Relaxed structures from a DFT study of the aqueous cleavage of the Si-Si bond of Si(SiH3)F2-SiH3 (a cluster model of silicon) by F⁻; 3 further explicit waters

They can include metastable forms and fragments. Learned potentials proposed many of the starting structures.

The reactants' complex (3 F, 12 H, 3 O and 3 Si atoms, charge -1, singlet), relaxed in B3LYP-D4 in a continuum of water:
21
pbc="F F F"
F 1.471 1.466 -0.595
Si 1.54 0.695 0.85
F 3.173 0.771 1.093
Si 0.629 2.028 2.556
Si 1.08 -1.596 0.626
F -1.731 0.01 -1.944
O -0.989 0.678 0.397
O 0.54 0.337 -3.184
O -2.416 -2.48 -1.668
H -0.41 1.261 3.287
H 1.685 2.432 3.523
H 0.024 3.252 1.974
H 0.56 -1.886 -0.732
H 0.071 -1.993 1.64
H 2.313 -2.4 0.848
H -1.566 0.197 1.008
H -1.292 0.41 -0.527
H 1.089 0.726 -2.485
H -0.34 0.2 -2.737
H -2.173 -1.521 -1.795
H -3.259 -2.587 -2.133

The products' complex (3 F, 12 H, 3 O and 3 Si atoms, charge -1, singlet), relaxed in B3LYP-D4 in a continuum of water:
21
pbc="F F F"
F -1.814 -0.082 -0.857
Si -1.606 0.885 0.624
F -1.516 1.791 2.079
Si -1.433 -1.165 1.759
Si 2.465 0.056 0.998
F -3.107 1.519 0.332
O 0.821 1.183 -2.494
O -0.345 1.743 -0.026
O -0.004 -1.461 -2.3
H -1.023 -1.058 3.187
H -2.752 -1.865 1.744
H -0.467 -2.083 1.093
H 2.834 1.416 0.539
H 1.864 -0.713 -0.115
H 3.691 -0.644 1.461
H 0.614 0.221 -2.561
H 0.37 1.588 -3.251
H -0.031 1.505 -0.928
H 1.511 0.144 2.128
H -0.695 -1.083 -1.712
H 0.62 -1.897 -1.699

An intermediate (3 F, 12 H, 3 O and 3 Si atoms, charge -1, singlet), relaxed in B3LYP-D4 in a continuum of water:
21
pbc="F F F"
F 0.959 1.963 1.602
Si -0.291 1.115 0.74
F 0.392 1.598 -0.706
Si -2.014 2.467 1.605
Si 0.476 -0.914 1.658
F -1.554 0.275 -0.212
O 2.744 0.259 -1.644
O -1.086 -1.678 -2.013
O 1.59 -2.263 -1.857
H -2.979 1.63 2.375
H -2.789 3.107 0.503
H -1.552 3.553 2.514
H 1.95 -1.057 1.498
H 0.206 -0.921 3.126
H -0.16 -2.136 1.093
H 2 0.807 -1.342
H 1.71 -2.811 -1.067
H -1.301 -1.321 -2.888
H -1.279 -0.946 -1.385
H 0.618 -2.081 -1.898
H 2.361 -0.648 -1.701

An intermediate (3 F, 12 H, 3 O and 3 Si atoms, charge -1, singlet), relaxed in B3LYP-D4 in a continuum of water:
21
pbc="F F F"
F -2.191 0.318 -0.016
Si -1.579 0.152 -1.531
F -1.535 1.583 -2.328
Si -0.795 -1.887 -2.388
Si 1.251 -1.577 1.134
F -3.128 -0.185 -2.15
O 0.103 0.583 -0.865
O 1.052 1.669 2.907
O 0.358 2.813 0.519
H 0.684 -2.012 -2.414
H -1.307 -2.072 -3.774
H -1.344 -2.993 -1.558
H 1.556 -1.063 2.543
H 0.397 -2.767 1.539
H 2.564 -2.305 0.9
H 0.522 -0.163 -0.202
H 0.598 2.457 1.412
H 1.228 0.726 2.719
H 1.882 2.005 3.279
H -0.495 3.259 0.643
H 0.178 1.46 -0.367

An intermediate (3 F, 12 H, 3 O and 3 Si atoms, charge -1, singlet), relaxed in B3LYP-D4 in a continuum of water:
21
pbc="F F F"
F 2.629 -0.197 1.649
Si 1.108 0.362 1.607
F 1.228 1.609 0.604
Si -0.405 -1.359 1.24
Si 1.785 -1.646 -1.569
F 1.014 1.005 3.086
O -2.491 1.516 -0.787
O -0.294 0.876 -2.263
O -1.345 1.511 1.685
H -1.319 -1.071 0.119
H -1.195 -1.489 2.497
H 0.325 -2.631 1.028
H 1.136 -2.959 -2.007
H 2.744 -1.513 -2.754
H 2.783 -2.247 -0.589
H -2.774 2.394 -1.086
H -1.698 1.297 -1.341
H 0.305 0.163 -1.891
H 0.289 1.643 -2.376
H -1.998 1.201 2.33
H -1.826 1.536 0.818
